Relaxed structures from a DFT study of Ni(CO)2 adsorbed on Ni/Si-terminated NiSi(010) (axes b < a < c)

They can include metastable forms and reference structures, such as a clean host or a free molecule. Learned potentials proposed many of the starting structures, and made any amorphous part.

A slab (C2Ni41O2Si40), relaxed in rev-vdW-DF2 with the first 32 atoms held:
85
Lattice="11.2008 0 0 -5.6004 10.3126 0 0 0 22.5" pbc="T T F"
Ni 1.742 0.04 6
Ni 7.342 0.04 6
Si -0.473 0.931 6
Si 5.128 0.931 6
Ni 1.058 2.618 6
Ni 6.659 2.618 6
Si 3.273 3.509 6
Si 8.873 3.509 6
Ni 1.742 5.196 6
Ni 7.343 5.196 6
Si -0.473 6.087 6
Si 5.128 6.087 6
Ni 1.058 7.774 6
Ni 6.659 7.774 6
Si -2.328 8.666 6
Si 3.273 8.666 6
Si 2.328 1.647 7.682
Si 7.928 1.647 7.682
Ni -1.058 2.538 7.682
Ni 4.542 2.538 7.682
Si 0.473 4.225 7.682
Si 6.073 4.225 7.682
Ni -1.742 5.117 7.682
Ni 3.858 5.117 7.682
Si -3.273 6.803 7.682
Si 2.328 6.803 7.682
Ni -1.058 7.695 7.682
Ni 4.542 7.695 7.682
Si 0.473 9.382 7.682
Si 6.073 9.382 7.682
Ni -1.742 10.273 7.682
Ni 3.858 10.273 7.682
Ni 7.351 0.053 9.333
Si 5.146 0.923 9.334
Si -0.462 0.957 9.338
Si 3.242 3.515 9.335
Si 5.133 6.104 9.346
Si -2.333 8.677 9.343
Si 3.252 8.668 9.331
Ni 1.751 0.059 9.353
Ni 1.051 2.63 9.358
Ni 6.666 2.632 9.36
Si 8.899 3.529 9.388
Ni 1.73 5.209 9.381
Ni 7.348 5.202 9.38
Si -0.478 6.077 9.381
Ni 1.047 7.786 9.363
Ni 6.666 7.783 9.351
Si 7.921 1.627 11.03
Ni 4.519 2.51 10.964
Si 5.995 4.227 10.999
Ni 3.829 5.137 10.998
Si -3.24 6.814 11.044
Ni -1.06 7.73 11.032
Ni 4.517 7.721 11.002
Si 0.487 9.414 11.03
Si 6.08 9.372 11.001
Ni -1.716 10.268 11.032
Ni 3.875 10.284 10.968
Si 2.328 1.645 11.064
Ni -1.079 2.513 11.103
Si 0.488 4.166 11.063
Ni -1.69 5.118 11.129
Si 2.337 6.838 11.051
Ni 6.574 2.647 12.53
Ni 7.252 5.247 12.51
Ni 1.747 0.043 12.575
Ni 7.347 0.096 12.606
Si 3.282 3.47 12.64
Ni 1.774 5.212 12.569
Si -0.301 6.258 12.641
Ni 6.642 7.812 12.563
Ni 1.155 7.912 12.605
Si -0.402 0.748 12.693
Si 5.171 0.887 12.705
Si 8.65 3.48 12.651
Si 5.141 6.096 12.654
Si -2.404 8.626 12.71
Si 3.305 8.717 12.723
Ni 1.071 2.59 12.754
Ni -0.558 4.207 13.582
C 0.696 2.955 14.539
C -1.399 4.821 15.013
O 0.945 2.773 15.664
O -1.928 5.23 15.947

A slab (C2Ni41O2Si40), relaxed in rev-vdW-DF2 with the first 32 atoms held:
85
Lattice="11.2008 0 0 -5.6004 10.3126 0 0 0 22.5" pbc="T T F"
Ni 1.742 0.04 6
Ni 7.342 0.04 6
Si -0.473 0.931 6
Si 5.128 0.931 6
Ni 1.058 2.618 6
Ni 6.659 2.618 6
Si 3.273 3.509 6
Si 8.873 3.509 6
Ni 1.742 5.196 6
Ni 7.343 5.196 6
Si -0.473 6.087 6
Si 5.128 6.087 6
Ni 1.058 7.774 6
Ni 6.659 7.774 6
Si -2.328 8.666 6
Si 3.273 8.666 6
Si 2.328 1.647 7.682
Si 7.928 1.647 7.682
Ni -1.058 2.538 7.682
Ni 4.542 2.538 7.682
Si 0.473 4.225 7.682
Si 6.073 4.225 7.682
Ni -1.742 5.117 7.682
Ni 3.858 5.117 7.682
Si -3.273 6.803 7.682
Si 2.328 6.803 7.682
Ni -1.058 7.695 7.682
Ni 4.542 7.695 7.682
Si 0.473 9.382 7.682
Si 6.073 9.382 7.682
Ni -1.742 10.273 7.682
Ni 3.858 10.273 7.682
Si 5.156 0.926 9.334
Si 3.233 3.519 9.325
Ni 7.369 5.195 9.349
Si 5.157 6.1 9.319
Ni 1.047 7.783 9.35
Ni 6.662 7.791 9.343
Si -2.34 8.681 9.343
Si 3.252 8.67 9.333
Ni 1.74 0.063 9.368
Ni 7.348 0.051 9.36
Si -0.481 0.971 9.368
Ni 1.046 2.633 9.367
Ni 6.683 2.628 9.363
Si 8.909 3.493 9.401
Ni 1.726 5.207 9.366
Si -0.472 6.082 9.355
Ni 4.537 2.55 10.926
Si 6.047 4.257 10.995
Ni 3.87 5.143 10.963
Si -3.262 6.791 11.027
Si 2.332 6.816 11.03
Ni -1.069 7.701 11.004
Ni 4.514 7.696 10.991
Si 0.459 9.375 11.037
Si 6.057 9.358 11.006
Ni -1.718 10.289 11.016
Ni 3.864 10.268 11.005
Si 2.34 1.683 11.067
Si 7.932 1.656 11.07
Si 0.486 4.169 11.087
Ni -1.724 5.114 11.051
Ni -1.076 2.515 11.181
Ni 1.775 0.037 12.519
Ni 6.593 2.705 12.535
Ni 7.324 0.073 12.571
Si 5.195 0.94 12.644
Si 3.322 3.51 12.619
Ni 1.793 5.228 12.562
Ni 7.274 5.261 12.575
Si -0.37 6.083 12.632
Ni 1.067 7.815 12.584
Ni 6.648 7.798 12.559
Si -0.354 0.74 12.69
Si 5.137 6.085 12.676
Si -2.4 8.609 12.651
Si 3.205 8.645 12.671
Ni 1.157 2.66 12.795
Si 8.733 3.566 12.761
Ni -0.913 2.461 13.978
C 0.733 3.214 14.604
C 9.213 1.971 15.285
O 1.202 3.659 15.575
O 8.494 1.627 16.115

A slab (C2Ni41O2Si40), relaxed in rev-vdW-DF2 with the first 32 atoms held:
85
Lattice="11.2008 0 0 -5.6004 10.3126 0 0 0 22.5" pbc="T T F"
Ni 1.742 0.04 6
Ni 7.342 0.04 6
Si -0.473 0.931 6
Si 5.128 0.931 6
Ni 1.058 2.618 6
Ni 6.659 2.618 6
Si 3.273 3.509 6
Si 8.873 3.509 6
Ni 1.742 5.196 6
Ni 7.343 5.196 6
Si -0.473 6.087 6
Si 5.128 6.087 6
Ni 1.058 7.774 6
Ni 6.659 7.774 6
Si -2.328 8.666 6
Si 3.273 8.666 6
Si 2.328 1.647 7.682
Si 7.928 1.647 7.682
Ni -1.058 2.538 7.682
Ni 4.542 2.538 7.682
Si 0.473 4.225 7.682
Si 6.073 4.225 7.682
Ni -1.742 5.117 7.682
Ni 3.858 5.117 7.682
Si -3.273 6.803 7.682
Si 2.328 6.803 7.682
Ni -1.058 7.695 7.682
Ni 4.542 7.695 7.682
Si 0.473 9.382 7.682
Si 6.073 9.382 7.682
Ni -1.742 10.273 7.682
Ni 3.858 10.273 7.682
Ni 7.36 0.044 9.347
Ni 1.74 0.053 9.346
Si -0.458 0.948 9.342
Si 5.153 0.935 9.331
Si 8.849 3.505 9.336
Si -0.43 6.096 9.323
Ni 6.635 7.777 9.348
Si -2.356 8.678 9.318
Ni 1.064 2.646 9.368
Ni 6.656 2.632 9.358
Si 3.283 3.548 9.367
Ni 1.758 5.208 9.367
Ni 7.322 5.203 9.363
Si 5.095 6.074 9.399
Ni 1.078 7.788 9.366
Si 3.277 8.658 9.357
Ni -1.736 5.13 10.929
Si 2.344 1.626 11.007
Si 7.945 1.642 11.034
Ni 4.537 2.532 11.003
Ni -1.078 2.553 11.015
Si -3.249 6.834 10.998
Ni -1.069 7.718 10.957
Si 0.466 9.396 11.024
Si 6.06 9.363 11.028
Ni -1.713 10.278 10.99
Ni 3.87 10.28 11.002
Si 6.069 4.233 11.066
Si 0.46 4.261 11.069
Si 2.312 6.749 11.087
Ni 4.525 7.686 11.056
Ni 3.877 5.099 11.179
Ni 1.027 2.619 12.523
Ni 7.409 5.276 12.534
Ni 1.752 0.06 12.552
Ni 7.333 0.079 12.578
Si -0.401 0.879 12.644
Ni 6.677 2.651 12.563
Si -0.525 6.095 12.617
Ni 1.004 7.811 12.558
Ni 6.727 7.838 12.582
Si 3.168 8.66 12.633
Si 5.195 0.915 12.666
Si 3.156 3.325 12.684
Si 8.806 3.508 12.651
Si -2.337 8.661 12.67
Ni 1.64 5.244 12.793
Si 5.27 6.138 12.756
Ni 3.709 5.043 13.978
C 2.071 5.81 14.602
C 4.785 4.555 15.284
O 1.598 6.262 15.568
O 5.504 4.213 16.113

A slab (C2Ni41O2Si40), relaxed in rev-vdW-DF2 with the first 32 atoms held:
85
Lattice="11.2008 0 0 -5.6004 10.3126 0 0 0 22.5" pbc="T T F"
Ni 1.742 0.04 6
Ni 7.342 0.04 6
Si -0.473 0.931 6
Si 5.128 0.931 6
Ni 1.058 2.618 6
Ni 6.659 2.618 6
Si 3.273 3.509 6
Si 8.873 3.509 6
Ni 1.742 5.196 6
Ni 7.343 5.196 6
Si -0.473 6.087 6
Si 5.128 6.087 6
Ni 1.058 7.774 6
Ni 6.659 7.774 6
Si -2.328 8.666 6
Si 3.273 8.666 6
Si 2.328 1.647 7.682
Si 7.928 1.647 7.682
Ni -1.058 2.538 7.682
Ni 4.542 2.538 7.682
Si 0.473 4.225 7.682
Si 6.073 4.225 7.682
Ni -1.742 5.117 7.682
Ni 3.858 5.117 7.682
Si -3.273 6.803 7.682
Si 2.328 6.803 7.682
Ni -1.058 7.695 7.682
Ni 4.542 7.695 7.682
Si 0.473 9.382 7.682
Si 6.073 9.382 7.682
Ni -1.742 10.273 7.682
Ni 3.858 10.273 7.682
Ni 7.359 0.044 9.347
Ni 1.74 0.053 9.346
Si -0.458 0.948 9.342
Si 5.153 0.935 9.331
Si 8.849 3.505 9.336
Si -0.43 6.096 9.323
Ni 6.635 7.777 9.348
Si -2.356 8.678 9.318
Ni 1.064 2.646 9.368
Ni 6.656 2.632 9.358
Si 3.283 3.548 9.367
Ni 1.758 5.208 9.367
Ni 7.322 5.203 9.363
Si 5.095 6.074 9.399
Ni 1.078 7.788 9.366
Si 3.277 8.658 9.357
Ni -1.736 5.13 10.928
Si 2.344 1.627 11.007
Si 7.945 1.642 11.034
Ni 4.537 2.532 11.003
Ni -1.078 2.553 11.015
Si -3.249 6.833 10.998
Ni -1.069 7.718 10.957
Si 0.466 9.396 11.024
Si 6.06 9.363 11.028
Ni -1.713 10.278 10.99
Ni 3.87 10.28 11.002
Si 6.069 4.232 11.066
Si 0.46 4.261 11.069
Si 2.312 6.748 11.088
Ni 4.525 7.686 11.056
Ni 3.877 5.099 11.179
Ni 1.028 2.619 12.523
Ni 7.409 5.276 12.533
Ni 1.752 0.06 12.552
Ni 7.332 0.079 12.578
Si -0.401 0.879 12.644
Ni 6.677 2.651 12.564
Si -0.525 6.094 12.617
Ni 1.004 7.811 12.558
Ni 6.727 7.838 12.582
Si 3.167 8.66 12.633
Si 5.195 0.915 12.667
Si 3.156 3.325 12.684
Si 8.806 3.508 12.651
Si -2.336 8.661 12.67
Ni 1.64 5.244 12.793
Si 5.27 6.138 12.755
Ni 3.709 5.044 13.977
C 2.071 5.811 14.602
C 4.787 4.561 15.283
O 1.598 6.263 15.568
O 5.508 4.222 16.113

A slab (C2Ni41O2Si40), relaxed in rev-vdW-DF2 with the first 32 atoms held:
85
Lattice="11.2008 0 0 -5.6004 10.3126 0 0 0 22.5" pbc="T T F"
Ni 1.742 0.04 6
Ni 7.342 0.04 6
Si -0.473 0.931 6
Si 5.128 0.931 6
Ni 1.058 2.618 6
Ni 6.659 2.618 6
Si 3.273 3.509 6
Si 8.873 3.509 6
Ni 1.742 5.196 6
Ni 7.343 5.196 6
Si -0.473 6.087 6
Si 5.128 6.087 6
Ni 1.058 7.774 6
Ni 6.659 7.774 6
Si -2.328 8.666 6
Si 3.273 8.666 6
Si 2.328 1.647 7.682
Si 7.928 1.647 7.682
Ni -1.058 2.538 7.682
Ni 4.542 2.538 7.682
Si 0.473 4.225 7.682
Si 6.073 4.225 7.682
Ni -1.742 5.117 7.682
Ni 3.858 5.117 7.682
Si -3.273 6.803 7.682
Si 2.328 6.803 7.682
Ni -1.058 7.695 7.682
Ni 4.542 7.695 7.682
Si 0.473 9.382 7.682
Si 6.073 9.382 7.682
Ni -1.742 10.273 7.682
Ni 3.858 10.273 7.682
Si -0.447 0.932 9.328
Si 5.132 0.945 9.346
Ni 1.054 2.636 9.331
Si 3.258 3.498 9.337
Si 8.865 3.534 9.338
Si 5.165 6.091 9.331
Si 3.271 8.681 9.347
Ni 1.757 0.048 9.363
Ni 7.336 0.044 9.355
Ni 6.652 2.64 9.355
Ni 1.739 5.207 9.357
Ni 7.354 5.204 9.361
Si -0.497 6.111 9.388
Ni 1.055 7.784 9.378
Ni 6.675 7.791 9.382
Si -2.316 8.655 9.385
Ni 3.861 0 11.035
Si 7.923 1.638 11.003
Si 2.312 1.685 11.033
Ni -1.07 2.546 10.961
Ni 4.516 2.531 11.042
Si 0.482 4.206 11.027
Ni 3.883 5.091 10.958
Si 2.403 6.803 10.997
Ni 4.573 7.705 10.997
Si 0.438 9.386 11.046
Si 6.061 9.414 11.048
Ni 3.886 10.302 11.002
Si 6.073 4.219 11.065
Ni -1.718 5.094 11.103
Si -3.285 6.746 11.065
Ni -1.11 7.692 11.137
Ni 1.826 5.225 12.532
Ni 1.151 7.822 12.516
Ni 7.362 0.071 12.559
Ni 1.638 0.179 12.6
Ni 6.659 2.62 12.579
Ni 1.051 2.682 12.607
Si 5.12 6.043 12.638
Ni 6.625 7.792 12.569
Si 5.21 0.891 12.707
Si -0.51 0.99 12.728
Si 8.81 3.324 12.686
Si 3.228 3.467 12.717
Si -0.252 6.055 12.656
Si 3.264 8.671 12.651
Si -2.502 8.843 12.652
Ni 7.334 5.165 12.751
Ni -2.248 6.788 13.587
C 7.713 5.533 14.538
C -1.402 7.396 15.019
O 7.463 5.337 15.661
O -0.868 7.796 15.954
